Relaxed structures from a DFT study of one Ir atom on free-standing pristine monolayer 1T-PtSe2

They can include metastable forms and reference structures, such as a clean host or a free molecule. Learned potentials proposed many of the starting structures, and made any amorphous part.

A slab (IrPt16Se32, net moment 3 μB), relaxed in r2SCAN+rVV10:
49
Lattice="14.737 0 0 -7.3685 12.7626 0 0 0 17" pbc="T T F"
Se 2.524 12.254 6.886
Se 6.682 12.254 6.886
Se 11.972 2.629 6.97
Se 0.953 2.704 6.976
Se 4.603 2.735 7.004
Se 8.254 2.704 6.976
Se -0.928 5.862 7.019
Se 2.775 5.939 7.041
Se 6.432 5.938 7.041
Se 10.135 5.862 7.019
Se -2.765 9.04 7.03
Se 4.603 9.067 7.01
Se -4.604 12.273 6.983
Se -0.926 12.273 6.983
Se 0.897 9.065 7.074
Se 8.31 9.065 7.074
Ir 4.603 11.383 7.635
Pt -0.874 1.573 8.269
Pt 2.776 1.641 8.319
Pt 6.431 1.641 8.319
Pt 10.08 1.573 8.269
Pt 0.921 4.806 8.333
Pt 8.286 4.806 8.333
Pt 11.972 4.763 8.325
Pt -2.765 11.191 8.318
Pt 4.603 4.855 8.362
Pt -4.59 7.973 8.375
Pt -0.94 7.973 8.375
Pt 2.739 8.046 8.419
Pt 6.468 8.046 8.419
Pt -6.368 11.181 8.399
Pt 0.838 11.181 8.399
Se 11.972 0.391 9.517
Se 4.603 0.559 9.641
Se -0.919 3.694 9.634
Se 10.126 3.694 9.634
Se 0.95 0.573 9.659
Se 8.257 0.573 9.659
Se 2.766 3.758 9.663
Se 6.44 3.758 9.663
Se -2.765 6.876 9.682
Se 0.9 6.897 9.698
Se 8.307 6.897 9.698
Se 4.603 6.991 9.724
Se -4.532 10.103 9.71
Se -0.999 10.103 9.71
Se 2.325 9.974 10.032
Se 6.882 9.974 10.032
Pt 4.603 10.675 10.114

A slab (IrPt16Se32, net moment 3 μB), relaxed in r2SCAN+rVV10:
49
Lattice="14.737 0 0 -7.3685 12.7626 0 0 0 17" pbc="T T F"
Ir 4.214 11.399 6.596
Se 2.268 12.514 6.987
Se 11.966 2.65 7.425
Se 8.236 2.73 7.449
Se 0.923 9.051 7.425
Se -1.011 12.241 7.45
Se 0.916 2.643 7.462
Se 4.577 2.675 7.477
Se -0.923 5.85 7.467
Se 2.773 5.861 7.46
Se 6.467 5.883 7.529
Se 10.137 5.852 7.515
Se -2.763 9.034 7.516
Se 4.662 9.118 7.512
Se 6.413 12.142 7.517
Se -4.623 12.197 7.532
Se 8.326 9.02 7.586
Pt 10.103 1.599 8.715
Pt 0.902 11.189 8.716
Pt 2.746 1.591 8.812
Pt 6.422 1.61 8.783
Pt 13.786 1.577 8.768
Pt -2.75 4.766 8.804
Pt 0.926 4.783 8.784
Pt 4.6 4.803 8.81
Pt 8.295 4.792 8.845
Pt -0.898 7.974 8.804
Pt 2.763 8.012 8.766
Pt -2.765 11.159 8.847
Pt -4.566 7.953 8.878
Pt 6.506 7.969 8.912
Pt -6.41 11.121 8.915
Pt 4.799 11.056 9.074
Se 0.892 0.54 10.146
Se 4.6 0.543 10.14
Se 8.285 0.534 10.054
Se 11.918 0.548 10.092
Se -0.909 3.686 10.094
Se 2.757 3.727 10.12
Se 6.434 3.722 10.138
Se 10.158 3.689 10.134
Se 0.959 6.921 10.093
Se 4.584 6.936 10.144
Se -0.879 10.097 10.136
Se 2.721 10.144 10.091
Se -2.714 6.884 10.157
Se 8.362 6.872 10.239
Se -4.533 10.059 10.241
Se 6.615 10.007 10.404

A slab (IrPt16Se32, net moment 3 μB), relaxed in r2SCAN+rVV10:
49
Lattice="14.737 0 0 -7.3685 12.7626 0 0 0 17" pbc="T T F"
Ir 13.425 1.827 6.597
Se 11.479 2.941 6.99
Se -0.929 5.841 7.429
Se 2.764 12.241 7.429
Se 0.886 2.57 7.52
Se 4.588 2.625 7.535
Se 8.2 2.669 7.454
Se 2.759 5.835 7.466
Se 6.419 5.866 7.482
Se 10.078 5.92 7.453
Se -2.758 9.042 7.519
Se 0.919 9.041 7.473
Se 4.615 9.051 7.465
Se 8.309 9.073 7.533
Se -0.921 12.224 7.521
Se 6.503 12.309 7.515
Se -4.568 12.21 7.589
Pt 10.112 1.617 8.719
Pt 11.945 4.79 8.719
Pt 0.892 4.768 8.771
Pt 4.589 4.782 8.816
Pt 8.264 4.8 8.787
Pt -4.6 7.982 8.849
Pt -0.908 7.957 8.809
Pt 2.768 7.974 8.789
Pt 6.442 7.994 8.815
Pt 0.944 11.165 8.809
Pt 4.605 11.202 8.769
Pt 2.801 1.549 8.918
Pt 6.446 1.587 8.851
Pt -2.723 11.144 8.882
Pt -6.389 11.16 8.915
Pt -0.73 1.485 9.076
Se 8.332 0.525 10.14
Se 11.931 0.572 10.095
Se -0.977 3.74 10.096
Se 2.733 3.73 10.15
Se 6.442 3.734 10.144
Se 10.128 3.724 10.058
Se -2.738 6.88 10.139
Se 0.933 6.876 10.098
Se 4.599 6.917 10.125
Se 8.277 6.912 10.143
Se 2.801 10.111 10.098
Se 6.425 10.127 10.147
Se 4.678 0.487 10.245
Se -4.533 10.063 10.242
Se -0.872 10.075 10.162
Se 1.086 0.436 10.403

A slab (IrPt16Se32, net moment 3 μB), relaxed in r2SCAN+rVV10:
49
Lattice="14.737 0 0 -7.3685 12.7626 0 0 0 17" pbc="T T F"
Se 4.547 8.82 6.775
Se 8.344 8.821 6.777
Se 6.446 5.708 6.932
Se 2.76 5.785 6.979
Se 10.132 5.785 6.98
Se -2.763 9.069 7.043
Se 0.916 9.069 7.041
Se 4.557 2.529 7.118
Se 8.334 2.53 7.118
Se -0.923 5.889 7.071
Se -0.924 12.213 7.121
Se 0.91 2.698 7.172
Se 11.982 2.698 7.172
Se -4.715 12.222 7.218
Se 2.867 12.222 7.215
Se 6.445 12.151 7.25
Pt 6.445 7.871 8.093
Pt 4.609 4.732 8.316
Pt 8.282 4.733 8.316
Pt 2.765 7.948 8.292
Pt 10.125 7.948 8.293
Pt 4.613 10.863 8.296
Pt 8.276 10.864 8.3
Pt -2.78 4.866 8.421
Pt 0.935 4.867 8.42
Pt -0.923 8.021 8.383
Pt -2.79 11.158 8.43
Pt 0.943 11.158 8.428
Pt 6.446 1.545 8.456
Pt 2.697 1.582 8.543
Pt 10.195 1.582 8.542
Pt -0.922 2.002 8.682
Se 4.646 6.897 9.556
Se 8.244 6.897 9.556
Se 6.446 3.713 9.701
Se 2.783 3.8 9.749
Se 10.109 3.8 9.749
Se -2.789 6.999 9.715
Se 0.943 7 9.714
Se -4.625 10.009 9.704
Se 2.779 10.009 9.702
Se -0.923 10.114 9.728
Ir 6.443 12.282 9.68
Se 4.586 0.498 9.805
Se 8.305 0.497 9.804
Se -0.922 4.124 9.894
Se 6.443 9.924 9.862
Se 0.828 1.098 10.225
Se 12.063 1.102 10.225

A slab (IrPt16Se32, net moment 3 μB), relaxed in r2SCAN+rVV10:
49
Lattice="14.737 0 0 -7.3685 12.7626 0 0 0 17" pbc="T T F"
Se 7.131 11.836 6.629
Ir 12.648 0.142 7.247
Se 0.856 2.672 7.615
Se 4.598 2.668 7.626
Se 8.252 2.68 7.634
Se 11.917 2.676 7.559
Se 2.748 5.858 7.624
Se 6.436 5.851 7.626
Se 8.349 8.923 7.563
Se 4.562 9.09 7.615
Se -4.475 12.237 7.563
Se 2.72 12.27 7.559
Se -0.944 5.867 7.685
Se 10.141 5.855 7.68
Se -2.759 9.038 7.702
Se 0.895 9.051 7.685
Se -0.921 12.22 7.68
Pt -6.399 11.139 8.722
Pt 2.735 1.593 8.906
Pt 4.593 4.793 8.95
Pt 6.435 8.002 8.906
Pt 6.423 1.605 8.973
Pt 10.091 1.619 8.952
Pt 13.734 1.691 8.983
Pt -2.768 4.81 9.028
Pt 0.912 4.791 8.969
Pt 8.269 4.802 8.973
Pt -4.602 7.969 9.015
Pt -0.927 7.98 9.033
Pt 2.754 7.981 8.969
Pt -2.755 11.167 9.015
Pt 0.897 11.159 9.028
Pt 4.481 11.19 8.983
Se 0.836 0.47 10.084
Se 6.458 10.207 10.084
Se 4.565 0.557 10.289
Se 8.279 0.556 10.306
Se 11.92 0.563 10.317
Se 2.746 3.706 10.263
Se 6.422 3.737 10.289
Se 10.104 3.719 10.306
Se 0.93 6.908 10.332
Se 4.611 6.936 10.263
Se 8.248 6.935 10.289
Se -4.667 10.139 10.307
Se -0.897 3.789 10.371
Se -2.754 6.913 10.368
Se 2.717 10.049 10.371
Se -0.917 10.095 10.368

A slab (IrPt16Se32, net moment 3 μB), relaxed in r2SCAN+rVV10:
49
Lattice="14.737 0 0 -7.3685 12.7626 0 0 0 17" pbc="T T F"
Se 1.281 2.676 6.926
Se 11.607 2.677 6.924
Se -0.923 5.829 6.961
Se 2.839 5.882 7.013
Se 10.052 5.882 7.012
Se 6.445 12.223 6.975
Se 4.64 2.662 7.114
Se 8.252 2.662 7.115
Se 6.445 5.88 7.077
Se -2.761 9.045 7.066
Se 0.916 9.046 7.066
Se 4.586 9.105 7.088
Se 8.304 9.105 7.087
Se -0.923 12.233 7.139
Se -4.534 12.244 7.151
Se 2.688 12.244 7.151
Pt -0.925 1.899 7.459
Pt 0.983 4.771 8.267
Pt 11.908 4.772 8.267
Pt 4.628 4.815 8.403
Pt 8.263 4.814 8.403
Pt -0.923 7.937 8.355
Pt -4.601 7.97 8.383
Pt 2.754 7.969 8.383
Pt 6.445 8.054 8.391
Pt 2.84 1.594 8.504
Pt 6.446 1.593 8.468
Pt 10.052 1.594 8.505
Pt -6.309 11.14 8.509
Pt -2.738 11.134 8.464
Pt 0.893 11.134 8.464
Pt 4.464 11.139 8.51
Ir 13.814 0.004 9.338
Se -0.924 3.544 9.304
Se 2.774 3.777 9.722
Se 10.117 3.778 9.722
Se -2.751 6.861 9.663
Se 0.904 6.86 9.664
Se 4.62 6.959 9.714
Se 8.271 6.959 9.713
Se 4.655 0.481 9.849
Se 8.236 0.481 9.849
Se 6.446 3.742 9.768
Se -4.489 9.992 9.822
Se -0.923 10.014 9.763
Se 2.643 9.991 9.823
Se 6.446 10.296 9.891
Se 1.292 0.376 10.075
Se 11.599 0.377 10.076

A slab (IrPt16Se32, net moment 3 μB), relaxed in r2SCAN+rVV10:
49
Lattice="14.737 0 0 -7.3685 12.7626 0 0 0 17" pbc="T T F"
Se 0.901 2.7 6.518
Se 4.59 2.699 6.507
Se -0.935 5.896 6.496
Se 2.834 5.937 6.511
Se 6.449 5.871 6.54
Se 8.333 2.687 6.554
Se 10.088 5.911 6.552
Se 4.62 9.043 6.586
Se -2.757 9.061 6.576
Se 0.952 9.08 6.573
Se 8.306 9.065 6.628
Se -4.612 12.208 6.609
Se -0.898 12.242 6.558
Se 11.972 2.652 6.694
Se 6.532 12.165 6.671
Se 2.823 12.285 6.674
Pt 0.934 4.839 7.734
Pt 6.44 1.631 7.847
Pt -2.767 4.832 7.798
Pt 2.74 1.615 7.861
Pt 4.588 4.809 7.868
Pt 8.295 4.817 7.886
Pt -4.573 7.978 7.928
Pt -0.903 7.999 7.869
Pt 2.771 7.994 7.91
Pt 6.459 7.981 7.916
Pt 4.654 11.127 7.943
Pt -2.734 11.183 7.906
Pt 0.938 11.194 7.919
Pt 10.1 1.645 8.019
Pt -6.359 11.116 8.036
Pt -0.847 2.853 8.295
Ir 13.644 0.314 8.897
Se 2.7 3.763 9.142
Se 4.611 0.578 9.188
Se 6.436 3.74 9.188
Se 10.151 3.825 9.238
Se -2.698 6.882 9.196
Se 0.903 6.874 9.172
Se 4.609 6.912 9.227
Se 8.298 6.918 9.24
Se -0.897 10.117 9.225
Se 8.204 0.558 9.255
Se -4.5 10.075 9.298
Se 2.768 10.118 9.266
Se 6.463 10.071 9.349
Se 1.229 0.448 9.456
Se 11.461 0.544 9.766
Se 13.161 2.214 10.504

A slab (IrPt16Se32, net moment 3 μB), relaxed in r2SCAN+rVV10:
49
Lattice="14.737 0 0 -7.3685 12.7626 0 0 0 17" pbc="T T F"
Se 0.908 2.619 6.338
Se 4.625 2.634 6.325
Se 11.949 2.64 6.347
Se 10.133 5.839 6.318
Se 2.836 5.896 6.281
Se 6.432 5.853 6.297
Se 8.317 9 6.335
Se -4.582 12.194 6.345
Se 8.303 2.619 6.356
Se -0.914 5.798 6.374
Se -2.73 9.001 6.364
Se 0.945 9.034 6.381
Se 4.629 9.081 6.398
Se -0.883 12.201 6.375
Se 2.828 12.227 6.447
Se 6.474 12.18 6.357
Ir 13.79 1.545 7.582
Pt 0.94 4.734 7.641
Pt 4.6 4.769 7.641
Pt 8.279 4.776 7.631
Pt 2.769 1.566 7.65
Pt 6.454 1.573 7.682
Pt 10.129 1.626 7.741
Pt 11.95 4.774 7.666
Pt -4.577 7.938 7.676
Pt -0.893 7.941 7.692
Pt 2.793 7.964 7.683
Pt 6.464 7.954 7.659
Pt -6.418 11.134 7.671
Pt -2.738 11.136 7.68
Pt 4.675 11.127 7.749
Pt 0.952 11.153 7.725
Se 0.903 0.528 8.951
Se 4.613 0.506 8.999
Se 2.755 3.688 8.971
Se 6.44 3.718 8.972
Se 10.097 3.76 8.996
Se -2.731 6.877 9.025
Se 0.95 6.854 8.996
Se 4.626 6.881 8.997
Se 8.291 6.884 8.972
Se -4.572 10.062 9.006
Se -0.901 10.074 9.019
Se 6.509 10.065 9.035
Se 8.276 0.521 9.057
Se 12.001 0.707 9.126
Pt -0.936 3.669 9.059
Se 2.78 10.077 9.077
Se 12.785 2.364 10.719

A slab (IrPt16Se32, net moment 3 μB), relaxed in r2SCAN+rVV10:
49
Lattice="14.737 0 0 -7.3685 12.7626 0 0 0 17" pbc="T T F"
Se 11.744 2.765 6.666
Se 10.095 5.824 6.94
Se 8.214 2.652 6.962
Se -0.903 5.818 7.031
Se 6.37 5.843 7.028
Se -2.766 9.037 7.016
Se 0.911 9.03 7.047
Se 8.222 9.082 7.024
Se -0.934 12.211 7.039
Se 2.797 12.209 7.015
Se 0.84 2.628 7.139
Se 4.496 2.63 7.089
Se 2.706 5.809 7.091
Se 4.59 9.066 7.06
Se -4.638 12.217 7.148
Se 6.479 12.332 7.149
Ir 13.439 1.779 7.952
Pt 10.122 1.629 8.226
Pt 6.43 1.583 8.347
Pt 11.945 4.732 8.26
Pt 8.245 4.778 8.296
Pt 10.105 7.952 8.289
Pt 4.554 4.764 8.402
Pt -0.934 7.955 8.354
Pt 2.748 7.978 8.379
Pt 6.413 7.972 8.369
Pt -2.758 11.14 8.39
Pt 0.934 11.163 8.354
Pt 4.637 11.193 8.404
Pt 2.711 1.539 8.515
Pt 0.877 4.765 8.451
Pt 8.298 11.142 8.491
Se 8.31 0.547 9.648
Se 10.103 3.708 9.584
Se -2.812 6.869 9.622
Se 8.276 6.89 9.634
Se 4.666 0.504 9.735
Se 12.017 0.607 9.731
Se 6.438 3.713 9.672
Se 0.909 6.934 9.717
Se 4.583 6.903 9.709
Se -4.55 9.98 9.717
Se -0.905 10.08 9.686
Se 2.767 10.11 9.696
Se 6.43 10.079 9.747
Se 2.713 3.7 9.787
Se -1.017 4.032 9.978
Se 1.361 0.166 10.2
Pt -0.396 1.705 10.334

A slab (IrPt16Se32, net moment 3 μB), relaxed in r2SCAN+rVV10:
49
Lattice="14.737 0 0 -7.3685 12.7626 0 0 0 17" pbc="T T F"
Se 11.638 2.847 6.679
Se 8.29 2.629 7.147
Se -0.871 5.832 7.143
Se 2.774 5.779 7.147
Se 10.152 5.853 7.146
Se 4.666 9.054 7.145
Se 2.798 12.186 7.142
Se 4.549 2.628 7.212
Se 6.457 5.836 7.181
Se -2.762 9.046 7.181
Se 0.92 9.034 7.151
Se 8.282 9.093 7.21
Se -0.931 12.217 7.182
Se 0.81 2.614 7.259
Se -4.639 12.244 7.289
Se 6.426 12.338 7.256
Ir 13.345 1.858 7.844
Pt 10.215 1.562 8.424
Pt -2.699 4.721 8.425
Pt 2.784 7.958 8.439
Pt 6.446 1.582 8.496
Pt 0.935 4.78 8.526
Pt 4.613 4.766 8.514
Pt 8.319 4.762 8.478
Pt -4.601 7.974 8.494
Pt -0.906 7.96 8.483
Pt 6.462 7.968 8.513
Pt 4.613 11.148 8.523
Pt -2.759 11.158 8.535
Pt 0.938 11.153 8.483
Pt 2.709 1.575 8.631
Pt -6.463 11.212 8.629
Se 8.343 0.536 9.789
Se 6.477 3.711 9.819
Se 10.204 3.674 9.756
Se -2.746 6.856 9.788
Se 0.964 6.933 9.799
Se 4.604 6.907 9.806
Se 8.308 6.883 9.817
Se 2.763 10.047 9.798
Se -0.899 10.085 9.822
Se 4.666 0.513 9.884
Se 2.757 3.732 9.879
Se -4.565 10.049 9.883
Se 6.431 10.092 9.877
Se 11.738 0.306 10.106
Se -0.851 4.038 10.112
Se 1.131 0.401 10.212
Pt 13.798 1.605 10.321

A slab (IrPt16Se32, net moment 1 μB), relaxed in r2SCAN+rVV10:
49
Lattice="14.737 0 0 -7.3685 12.7626 0 0 0 17" pbc="T T F"
Se 8.286 2.68 6.63
Se 11.919 2.725 6.631
Se 6.448 5.865 6.63
Se 8.303 8.989 6.63
Se 4.534 2.637 6.688
Se -0.925 5.84 6.736
Se 2.71 5.841 6.709
Se 10.131 5.868 6.667
Se 0.886 9.039 6.709
Se -2.79 9.071 6.736
Se 4.569 9.055 6.691
Se -0.971 12.218 6.709
Se 2.741 12.221 6.692
Se 6.387 12.215 6.684
Se 0.924 2.57 6.915
Se -4.698 12.307 6.915
Pt 6.447 1.609 7.981
Pt 10.098 1.616 7.974
Pt 13.684 1.586 8.018
Pt 4.6 4.808 7.98
Pt 8.274 4.796 7.964
Pt 11.955 4.795 8.03
Pt -0.944 7.983 8.049
Pt 2.732 7.974 8.024
Pt 6.432 7.966 7.973
Pt 10.113 7.985 8.03
Pt 8.199 11.086 8.019
Pt 0.887 11.171 8.025
Pt 4.554 11.157 8.044
Pt 0.9 4.775 8.093
Pt -2.8 11.183 8.093
Pt 2.805 1.639 8.276
Se 8.278 0.556 9.319
Se 6.441 3.738 9.294
Se 10.095 3.726 9.315
Se 4.604 6.92 9.318
Se 8.257 6.909 9.314
Se 4.728 0.54 9.435
Se 11.926 0.502 9.439
Se -0.974 3.687 9.385
Se 2.815 3.854 9.434
Se -2.789 6.918 9.375
Se 0.9 6.926 9.373
Se -4.679 10.105 9.385
Se -0.938 10.108 9.373
Se 2.716 10.096 9.363
Se 6.38 10.105 9.439
Ir 7.116 12.636 9.757
Se 1.6 0.945 10.37

A slab (IrPt16Se32, net moment 3 μB), relaxed in r2SCAN+rVV10:
49
Lattice="14.737 0 0 -7.3685 12.7626 0 0 0 17" pbc="T T F"
Se 2.556 12.371 6.666
Se -0.92 12.27 6.938
Se 12.008 2.636 7.013
Se 4.571 2.725 7.026
Se 8.256 2.722 6.961
Se -0.919 5.858 7.046
Se 10.14 5.865 7.038
Se -2.763 9.039 7.015
Se 0.956 9.036 7.029
Se -4.677 12.264 7.022
Se 0.889 2.654 7.058
Se 2.769 5.914 7.09
Se 6.416 5.953 7.088
Se 4.591 9.121 7.139
Se 8.284 9.071 7.147
Se 6.374 12.147 7.146
Ir 4.258 11.397 7.953
Pt 10.096 1.582 8.224
Pt 6.431 1.633 8.294
Pt 8.29 4.802 8.346
Pt -2.757 11.198 8.287
Pt 0.95 11.215 8.259
Pt 13.808 1.55 8.401
Pt 2.748 1.622 8.367
Pt -2.755 4.772 8.352
Pt 0.911 4.793 8.377
Pt 4.597 4.836 8.402
Pt -4.581 7.98 8.389
Pt -0.91 7.994 8.352
Pt 2.758 8.02 8.45
Pt 6.469 8.044 8.514
Pt -6.422 11.167 8.49
Se 4.616 0.549 9.632
Se 8.286 0.559 9.583
Se 10.128 3.691 9.646
Se -0.91 10.162 9.62
Se 11.929 0.453 9.729
Se 0.932 0.555 9.744
Se -0.926 3.711 9.694
Se 2.759 3.741 9.708
Se 6.449 3.73 9.671
Se -2.736 6.905 9.685
Se 0.896 6.909 9.715
Se 8.342 6.87 9.734
Se -4.472 10.113 9.715
Se 4.598 6.963 9.786
Se 2.446 10.028 9.976
Se 6.984 9.901 10.199
Pt 4.771 10.651 10.334

A slab (IrPt16Se32, net moment 3 μB), relaxed in r2SCAN+rVV10:
49
Lattice="14.737 0 0 -7.3685 12.7626 0 0 0 17" pbc="T T F"
Se 11.994 3.461 6.629
Ir 11.997 1.323 7.245
Se 0.924 2.602 7.615
Se 4.628 2.646 7.625
Se 8.334 2.602 7.616
Se 2.79 5.845 7.627
Se 6.466 5.845 7.627
Se -0.827 5.966 7.565
Se 10.083 5.967 7.565
Se 4.628 9.003 7.639
Se 2.806 12.182 7.562
Se 6.449 12.18 7.559
Se -2.74 9.05 7.705
Se 0.934 9.05 7.681
Se 8.322 9.05 7.68
Se -4.578 12.209 7.685
Se -0.903 12.209 7.686
Pt -2.741 4.85 8.723
Pt 0.928 4.769 8.907
Pt 8.329 4.769 8.907
Pt -0.855 1.482 8.982
Pt 10.113 1.483 8.984
Pt 2.787 1.591 8.971
Pt 6.471 1.591 8.971
Pt 4.628 4.777 8.951
Pt -4.587 7.99 9.019
Pt -0.894 7.99 9.018
Pt 2.782 7.956 8.976
Pt 6.474 7.956 8.976
Pt 4.628 11.124 8.958
Pt -6.406 11.157 9.025
Pt -2.74 11.166 9.036
Pt 0.926 11.157 9.026
Se -0.994 3.686 10.083
Se 10.25 3.687 10.085
Se 4.628 0.548 10.334
Se 11.997 0.479 10.318
Se 2.763 3.722 10.264
Se 6.494 3.723 10.264
Se -2.74 6.847 10.311
Se 0.946 6.871 10.29
Se 4.628 6.889 10.291
Se 8.31 6.871 10.29
Se 2.799 10.087 10.309
Se 6.458 10.087 10.309
Se 1.013 0.523 10.371
Se 8.244 0.523 10.371
Se -4.58 10.12 10.368
Se -0.901 10.119 10.369

A slab (IrPt16Se32, net moment 3 μB), relaxed in r2SCAN+rVV10:
49
Lattice="14.737 0 0 -7.3685 12.7626 0 0 0 17" pbc="T T F"
Se 6.439 11.847 6.679
Se 4.549 2.708 7.147
Se 8.331 2.707 7.148
Se 4.579 9.06 7.148
Se 8.302 9.06 7.149
Se -4.597 12.287 7.145
Se 2.739 12.286 7.145
Se 2.707 5.82 7.212
Se 10.173 5.82 7.214
Se 6.44 5.869 7.183
Se -2.759 9.042 7.184
Se 0.902 9.042 7.183
Se -0.929 12.236 7.153
Se 0.825 2.59 7.259
Se 12.054 2.589 7.26
Se -0.929 5.817 7.292
Ir 13.808 1.058 7.842
Pt 6.44 1.626 8.441
Pt -6.474 11.261 8.426
Pt 4.616 11.26 8.427
Pt 2.763 1.615 8.526
Pt 10.116 1.614 8.527
Pt 4.591 4.807 8.515
Pt 8.289 4.806 8.516
Pt -4.607 7.986 8.498
Pt -0.929 7.988 8.537
Pt 2.749 7.985 8.496
Pt 6.44 8.018 8.48
Pt -2.773 11.193 8.485
Pt 0.914 11.192 8.485
Pt -2.732 4.752 8.633
Pt 0.876 4.753 8.631
Se 4.641 0.563 9.8
Se 8.237 0.562 9.8
Se 6.44 3.728 9.808
Se 4.608 6.948 9.819
Se 8.271 6.948 9.82
Se -0.929 10.136 9.824
Se -4.649 10.152 9.79
Se 2.79 10.15 9.79
Se 6.44 10.195 9.758
Se 2.768 3.717 9.88
Se 10.112 3.716 9.881
Se -2.791 6.978 9.886
Se 0.935 6.979 9.885
Se 1.222 0.444 10.11
Se 11.651 0.439 10.114
Se -0.926 3.973 10.214
Pt 13.804 1.578 10.321

A slab (IrPt16Se32, net moment 3 μB), relaxed in r2SCAN+rVV10:
49
Lattice="14.737 0 0 -7.3685 12.7626 0 0 0 17" pbc="T T F"
Se 4.766 8.718 6.922
Se 2.574 12.546 6.935
Se 2.77 5.774 7.017
Se 0.936 9.061 6.966
Se 6.455 12.241 6.977
Se -0.987 12.292 7.016
Se 0.852 2.652 7.094
Se 4.577 2.653 7.08
Se 8.268 2.701 7.119
Se 6.46 5.824 7.117
Se -0.93 5.863 7.071
Se 10.126 5.861 7.143
Se -2.769 9.045 7.07
Se -4.654 12.195 7.087
Se 11.925 2.729 7.159
Se 8.311 8.979 7.151
Pt 4.345 11.017 7.46
Pt 2.804 7.936 8.27
Pt 0.903 11.241 8.271
Pt 2.695 1.567 8.393
Pt 6.409 1.613 8.406
Pt 0.921 4.806 8.389
Pt 4.59 4.759 8.407
Pt -0.89 8.009 8.36
Pt -2.756 11.177 8.385
Pt -0.969 1.746 8.522
Pt 10.093 1.676 8.511
Pt -2.752 4.84 8.47
Pt 8.289 4.799 8.472
Pt 6.484 7.918 8.504
Pt -4.568 7.983 8.468
Pt -6.36 11.073 8.503
Se 2.918 10.2 9.307
Ir 5.981 11.974 9.339
Se 4.556 0.534 9.716
Se 8.234 0.526 9.727
Se 2.729 3.694 9.717
Se 4.562 6.883 9.724
Se 0.956 6.964 9.669
Se -0.871 10.131 9.666
Se 6.428 3.722 9.772
Se -0.888 3.899 9.831
Se -2.69 6.972 9.769
Se -4.457 10.074 9.823
Se 0.752 0.449 9.893
Se 10.147 3.807 9.856
Se 8.354 6.907 9.852
Se 11.919 0.944 10.078
Se 6.763 9.87 10.075

A slab (IrPt16Se32, net moment 3 μB), relaxed in r2SCAN+rVV10:
49
Lattice="14.737 0 0 -7.3685 12.7626 0 0 0 17" pbc="T T F"
Se 6.414 11.955 6.666
Se 8.24 8.995 6.935
Se 10.125 5.744 7.019
Se 6.394 5.759 7.023
Se -2.776 9.013 7.012
Se 0.889 9.012 7.035
Se 4.553 8.953 6.958
Se -4.633 12.236 7.027
Se -0.943 12.201 7.043
Se 2.752 12.244 7.012
Se 0.846 2.58 7.137
Se 4.533 2.603 7.087
Se 8.296 2.606 7.056
Se 12.069 2.608 7.144
Se 2.674 5.743 7.085
Se -0.958 5.802 7.144
Ir 13.779 1.155 7.953
Pt 4.62 11.115 8.224
Pt 2.735 7.942 8.343
Pt 6.409 7.916 8.291
Pt 10.088 7.94 8.284
Pt -2.798 11.141 8.35
Pt 8.219 11.142 8.255
Pt 2.714 1.542 8.447
Pt 6.432 1.555 8.375
Pt 10.162 1.583 8.4
Pt 4.552 4.727 8.398
Pt 8.26 4.732 8.364
Pt -0.95 7.969 8.386
Pt 0.915 11.154 8.351
Pt 0.838 4.744 8.512
Pt 11.947 4.78 8.486
Se 8.255 6.887 9.629
Se -4.676 10.057 9.617
Se 2.776 10.087 9.645
Se 6.412 10.058 9.581
Se 4.608 0.484 9.713
Se 8.288 0.506 9.693
Se 12.052 0.505 9.727
Se 6.419 3.683 9.705
Se 10.093 3.694 9.741
Se 4.584 6.883 9.668
Se -2.852 6.996 9.711
Se 0.918 6.954 9.732
Se -0.942 10.103 9.682
Se 2.71 3.664 9.783
Se 1.129 0.27 9.972
Se -1.028 4.264 10.198
Pt -0.574 1.973 10.334

A slab (IrPt16Se32, net moment 3 μB), relaxed in r2SCAN+rVV10:
49
Lattice="14.737 0 0 -7.3685 12.7626 0 0 0 17" pbc="T T F"
Se 10.052 0.367 6.611
Pt 2.933 10.966 7.149
Se 4.522 8.924 7.524
Se 4.631 2.661 7.649
Se 8.223 2.821 7.572
Se 12.078 2.767 7.591
Se 0.97 8.933 7.62
Se -4.539 12.222 7.647
Se -0.857 12.203 7.579
Se 6.473 12.173 7.646
Se 0.964 2.654 7.657
Se -0.898 5.847 7.715
Se 2.782 5.784 7.676
Se 6.483 5.862 7.693
Se 10.161 5.87 7.721
Se -2.73 9.013 7.693
Se 8.326 9.04 7.694
Pt 10.154 1.667 8.735
Pt -0.908 1.574 8.937
Pt 6.501 1.588 8.913
Pt 0.97 11.065 8.907
Pt 2.803 1.586 8.977
Pt -2.73 4.794 9.034
Pt 0.943 4.752 9.018
Pt 4.643 4.769 9.003
Pt 8.313 4.819 9.04
Pt 2.779 7.897 9.006
Pt -4.574 7.986 9.049
Pt -0.899 7.958 9.037
Pt 6.481 8.016 9.037
Ir 4.703 11.063 9.033
Pt -6.393 11.17 8.996
Pt -2.695 11.165 8.972
Se 8.418 0.491 10.084
Se 11.922 0.465 10.098
Se 0.934 0.534 10.29
Se 4.682 0.528 10.274
Se 10.162 3.648 10.319
Se -0.904 3.675 10.329
Se 2.8 3.695 10.323
Se 6.483 3.683 10.312
Se 4.639 6.901 10.339
Se -4.537 10.129 10.345
Se -0.852 10.129 10.306
Se 2.814 10.052 10.307
Se 6.512 10.143 10.346
Se -2.741 6.926 10.389
Se 0.944 6.878 10.363
Se 8.287 6.966 10.356
